Relaxed structures from a DFT study of MoF6 adsorbed on Ru(0001), with a full layer of H in fcc hollows

They can include metastable forms and reference structures, such as a clean host or a free molecule. Learned potentials proposed many of the starting structures, and made any amorphous part.

A slab (F6H16MoRu64), relaxed in r2SCAN+rVV10 with the first 32 atoms held:
87
Lattice="10.788 0 0 -5.394 9.3427 0 0 0 28" pbc="T T F"
Ru 0 1.557 5
Ru 2.697 1.557 5
Ru 5.394 1.557 5
Ru 8.091 1.557 5
Ru -1.349 3.893 5
Ru 1.349 3.893 5
Ru 4.045 3.893 5
Ru 6.743 3.893 5
Ru -2.697 6.229 5
Ru 0 6.229 5
Ru 2.697 6.229 5
Ru 5.394 6.229 5
Ru -4.045 8.564 5
Ru -1.349 8.564 5
Ru 1.349 8.564 5
Ru 4.045 8.564 5
Ru 1.349 0.779 7.126
Ru 4.045 0.779 7.126
Ru 6.743 0.779 7.126
Ru 9.44 0.779 7.126
Ru 0 3.114 7.126
Ru 2.697 3.114 7.126
Ru 5.394 3.114 7.126
Ru 8.091 3.114 7.126
Ru -1.349 5.45 7.126
Ru 1.349 5.45 7.126
Ru 4.045 5.45 7.126
Ru 6.743 5.45 7.126
Ru -2.697 7.786 7.126
Ru 0 7.786 7.126
Ru 2.697 7.786 7.126
Ru 5.394 7.786 7.126
Ru 0.005 1.554 9.238
Ru 2.702 1.554 9.234
Ru 5.399 1.556 9.229
Ru 8.097 1.554 9.233
Ru -1.343 3.89 9.233
Ru 1.354 3.89 9.233
Ru 4.051 3.89 9.231
Ru 6.747 3.89 9.231
Ru -2.693 6.225 9.229
Ru 0.005 6.226 9.232
Ru 2.703 6.225 9.229
Ru 5.399 6.225 9.23
Ru -4.04 8.562 9.234
Ru -1.343 8.561 9.233
Ru 1.354 8.561 9.233
Ru 4.051 8.562 9.233
Ru 1.357 0.774 11.337
Ru 4.052 0.775 11.337
Ru 6.75 0.775 11.337
Ru 9.446 0.775 11.338
Ru 0.007 3.111 11.338
Ru 2.705 3.11 11.338
Ru 5.401 3.109 11.337
Ru 8.099 3.11 11.338
Ru -1.342 5.446 11.337
Ru 1.356 5.447 11.337
Ru 4.052 5.447 11.336
Ru 6.75 5.447 11.337
Ru -2.69 7.782 11.337
Ru 0.007 7.782 11.337
Ru 2.704 7.781 11.337
Ru 5.401 7.781 11.338
H 1.374 2.344 12.357
H 4.051 2.328 12.375
H 6.755 2.33 12.374
H 9.431 2.341 12.36
H -2.686 4.664 12.374
H 0.01 4.69 12.366
H 2.703 4.664 12.374
H 5.404 4.666 12.37
H -4.036 7.006 12.375
H -1.34 7.002 12.372
H 1.359 7.002 12.373
H 4.055 7.006 12.374
H -2.664 9.324 12.366
H 0.009 9.338 12.372
H 2.686 9.325 12.366
H 5.401 9.317 12.357
F 1.33 0.793 14.521
F 9.517 0.793 14.539
F 0.024 3.041 14.543
Mo 0.036 1.535 15.632
F 0.046 0.012 16.657
F -1.266 2.281 16.69
F 1.354 2.289 16.663

A slab (F6H16MoRu64), relaxed in r2SCAN+rVV10 with the first 32 atoms held:
87
Lattice="10.788 0 0 -5.394 9.3427 0 0 0 28" pbc="T T F"
Ru 0 1.557 5
Ru 2.697 1.557 5
Ru 5.394 1.557 5
Ru 8.091 1.557 5
Ru -1.349 3.893 5
Ru 1.349 3.893 5
Ru 4.045 3.893 5
Ru 6.743 3.893 5
Ru -2.697 6.229 5
Ru 0 6.229 5
Ru 2.697 6.229 5
Ru 5.394 6.229 5
Ru -4.045 8.564 5
Ru -1.349 8.564 5
Ru 1.349 8.564 5
Ru 4.045 8.564 5
Ru 1.349 0.779 7.126
Ru 4.045 0.779 7.126
Ru 6.743 0.779 7.126
Ru 9.44 0.779 7.126
Ru 0 3.114 7.126
Ru 2.697 3.114 7.126
Ru 5.394 3.114 7.126
Ru 8.091 3.114 7.126
Ru -1.349 5.45 7.126
Ru 1.349 5.45 7.126
Ru 4.045 5.45 7.126
Ru 6.743 5.45 7.126
Ru -2.697 7.786 7.126
Ru 0 7.786 7.126
Ru 2.697 7.786 7.126
Ru 5.394 7.786 7.126
Ru 0.005 1.554 9.238
Ru 2.702 1.554 9.234
Ru 5.399 1.555 9.229
Ru 8.096 1.554 9.233
Ru -1.343 3.89 9.233
Ru 1.353 3.89 9.233
Ru 4.051 3.89 9.231
Ru 6.747 3.89 9.231
Ru -2.693 6.225 9.229
Ru 0.005 6.226 9.232
Ru 2.703 6.225 9.229
Ru 5.399 6.225 9.231
Ru -4.04 8.562 9.233
Ru -1.343 8.561 9.233
Ru 1.354 8.561 9.233
Ru 4.051 8.562 9.233
Ru 1.357 0.774 11.337
Ru 4.052 0.775 11.337
Ru 6.75 0.775 11.337
Ru 9.446 0.774 11.338
Ru 0.007 3.111 11.338
Ru 2.704 3.11 11.338
Ru 5.401 3.11 11.337
Ru 8.098 3.11 11.338
Ru -1.342 5.446 11.337
Ru 1.356 5.446 11.337
Ru 4.052 5.447 11.337
Ru 6.75 5.446 11.336
Ru -2.69 7.782 11.337
Ru 0.007 7.782 11.337
Ru 2.704 7.781 11.337
Ru 5.401 7.781 11.338
H 1.374 2.342 12.358
H 4.051 2.329 12.374
H 6.755 2.329 12.375
H 9.431 2.341 12.358
H -2.685 4.664 12.374
H 0.01 4.691 12.366
H 2.703 4.664 12.374
H 5.404 4.666 12.371
H -4.036 7.006 12.374
H -1.34 7.002 12.372
H 1.359 7.001 12.372
H 4.055 7.006 12.374
H -2.666 9.325 12.367
H 0.009 9.338 12.372
H 2.685 9.325 12.366
H 5.402 9.317 12.358
F 1.312 0.799 14.532
F 9.502 0.798 14.536
F 0.012 3.048 14.541
Mo 0.014 1.545 15.634
F 0.016 0.026 16.666
F -1.296 2.298 16.677
F 1.326 2.298 16.674

A slab (F6H16MoRu64), relaxed in rev-vdW-DF2 with the first 32 atoms held:
87
Lattice="10.8452 0 0 -5.4226 9.3922 0 0 0 28.1484" pbc="T T F"
Ru 0 1.565 5.027
Ru 2.711 1.565 5.027
Ru 5.423 1.565 5.027
Ru 8.134 1.565 5.027
Ru -1.356 3.914 5.027
Ru 1.356 3.914 5.027
Ru 4.066 3.914 5.027
Ru 6.779 3.914 5.027
Ru -2.711 6.262 5.027
Ru 0 6.262 5.027
Ru 2.711 6.262 5.027
Ru 5.423 6.262 5.027
Ru -4.066 8.609 5.027
Ru -1.356 8.609 5.027
Ru 1.356 8.609 5.027
Ru 4.066 8.609 5.027
Ru 1.356 0.783 7.164
Ru 4.066 0.783 7.164
Ru 6.779 0.783 7.164
Ru 9.49 0.783 7.164
Ru 0 3.131 7.164
Ru 2.711 3.131 7.164
Ru 5.423 3.131 7.164
Ru 8.134 3.131 7.164
Ru -1.356 5.479 7.164
Ru 1.356 5.479 7.164
Ru 4.066 5.479 7.164
Ru 6.779 5.479 7.164
Ru -2.711 7.827 7.164
Ru 0 7.827 7.164
Ru 2.711 7.827 7.164
Ru 5.423 7.827 7.164
Ru 0.005 1.563 9.284
Ru 2.716 1.563 9.281
Ru 5.428 1.563 9.279
Ru 8.139 1.562 9.281
Ru -1.35 3.911 9.281
Ru 1.361 3.911 9.281
Ru 4.072 3.911 9.28
Ru 6.783 3.911 9.28
Ru -2.707 6.258 9.279
Ru 0.005 6.259 9.281
Ru 2.717 6.258 9.279
Ru 5.428 6.258 9.28
Ru -4.062 8.607 9.281
Ru -1.35 8.607 9.281
Ru 1.361 8.607 9.281
Ru 4.072 8.607 9.281
Ru 1.363 0.779 11.395
Ru 4.073 0.779 11.396
Ru 6.785 0.779 11.396
Ru 9.496 0.779 11.395
Ru 0.007 3.128 11.395
Ru 2.718 3.127 11.396
Ru 5.429 3.126 11.396
Ru 8.141 3.127 11.396
Ru -1.349 5.475 11.396
Ru 1.362 5.475 11.396
Ru 4.073 5.476 11.396
Ru 6.785 5.475 11.396
Ru -2.705 7.824 11.396
Ru 0.007 7.823 11.396
Ru 2.718 7.823 11.396
Ru 5.429 7.823 11.396
H 4.073 2.342 12.442
H 6.79 2.342 12.442
H 1.375 2.351 12.43
H 9.486 2.35 12.43
H -2.7 4.69 12.442
H 0.009 4.707 12.436
H 2.717 4.69 12.441
H 5.431 4.691 12.439
H -4.059 7.043 12.441
H -1.348 7.039 12.44
H 1.365 7.039 12.44
H 4.076 7.043 12.441
H -2.689 9.38 12.436
H 0.009 9.388 12.44
H 2.706 9.379 12.436
H 5.43 9.374 12.43
F 1.322 0.802 14.71
F 9.552 0.803 14.714
F 0.016 3.067 14.714
Mo 0.016 1.557 15.816
F 0.017 0.032 16.862
F -1.302 2.319 16.865
F 1.338 2.317 16.862

A slab (F6H16MoRu64), relaxed in vdW-DF2 with the first 32 atoms held:
87
Lattice="11.1785 0 0 -5.5893 9.6809 0 0 0 29.0136" pbc="T T F"
Ru 0 1.613 5.181
Ru 2.795 1.613 5.181
Ru 5.589 1.613 5.181
Ru 8.384 1.613 5.181
Ru -1.398 4.034 5.181
Ru 1.398 4.034 5.181
Ru 4.191 4.034 5.181
Ru 6.987 4.034 5.181
Ru -2.795 6.455 5.181
Ru 0 6.455 5.181
Ru 2.795 6.455 5.181
Ru 5.589 6.455 5.181
Ru -4.191 8.874 5.181
Ru -1.398 8.874 5.181
Ru 1.398 8.874 5.181
Ru 4.191 8.874 5.181
Ru 1.398 0.807 7.384
Ru 4.191 0.807 7.384
Ru 6.987 0.807 7.384
Ru 9.782 0.807 7.384
Ru 0 3.227 7.384
Ru 2.795 3.227 7.384
Ru 5.589 3.227 7.384
Ru 8.384 3.227 7.384
Ru -1.398 5.647 7.384
Ru 1.398 5.647 7.384
Ru 4.191 5.647 7.384
Ru 6.987 5.647 7.384
Ru -2.795 8.068 7.384
Ru 0 8.068 7.384
Ru 2.795 8.068 7.384
Ru 5.589 8.068 7.384
Ru 0.006 1.611 9.571
Ru 2.8 1.611 9.567
Ru 5.595 1.611 9.563
Ru 8.389 1.611 9.567
Ru -1.392 4.031 9.567
Ru 1.403 4.031 9.567
Ru 4.198 4.031 9.565
Ru 6.992 4.031 9.565
Ru -2.79 6.45 9.564
Ru 0.006 6.451 9.566
Ru 2.801 6.45 9.563
Ru 5.595 6.45 9.565
Ru -4.186 8.871 9.567
Ru -1.392 8.871 9.567
Ru 1.403 8.871 9.567
Ru 4.197 8.871 9.567
Ru 1.405 0.803 11.745
Ru 4.197 0.804 11.748
Ru 6.993 0.804 11.748
Ru 9.785 0.803 11.745
Ru 0.006 3.226 11.745
Ru 2.8 3.224 11.748
Ru 5.595 3.223 11.746
Ru 8.39 3.224 11.748
Ru -1.392 5.644 11.748
Ru 1.403 5.644 11.748
Ru 4.196 5.645 11.747
Ru 6.993 5.645 11.746
Ru -2.789 8.065 11.747
Ru 0.006 8.064 11.747
Ru 2.8 8.064 11.748
Ru 5.595 8.064 11.748
H 1.417 2.427 12.75
H 4.194 2.416 12.769
H 6.995 2.417 12.769
H 9.771 2.427 12.751
H -2.787 4.836 12.769
H 2.797 4.836 12.769
H 5.595 4.838 12.765
H 0.005 4.86 12.762
H -4.187 7.262 12.769
H -1.393 7.258 12.767
H 1.403 7.258 12.767
H 4.198 7.262 12.769
H -2.771 9.667 12.762
H 0.005 9.679 12.767
H 2.781 9.667 12.762
H 5.593 9.66 12.75
F 1.34 0.838 15.05
F 9.856 0.843 15.053
F 0.013 3.146 15.056
Mo 0.011 1.607 16.183
F 0.009 0.052 17.239
F -1.331 2.383 17.246
F 1.358 2.378 17.243
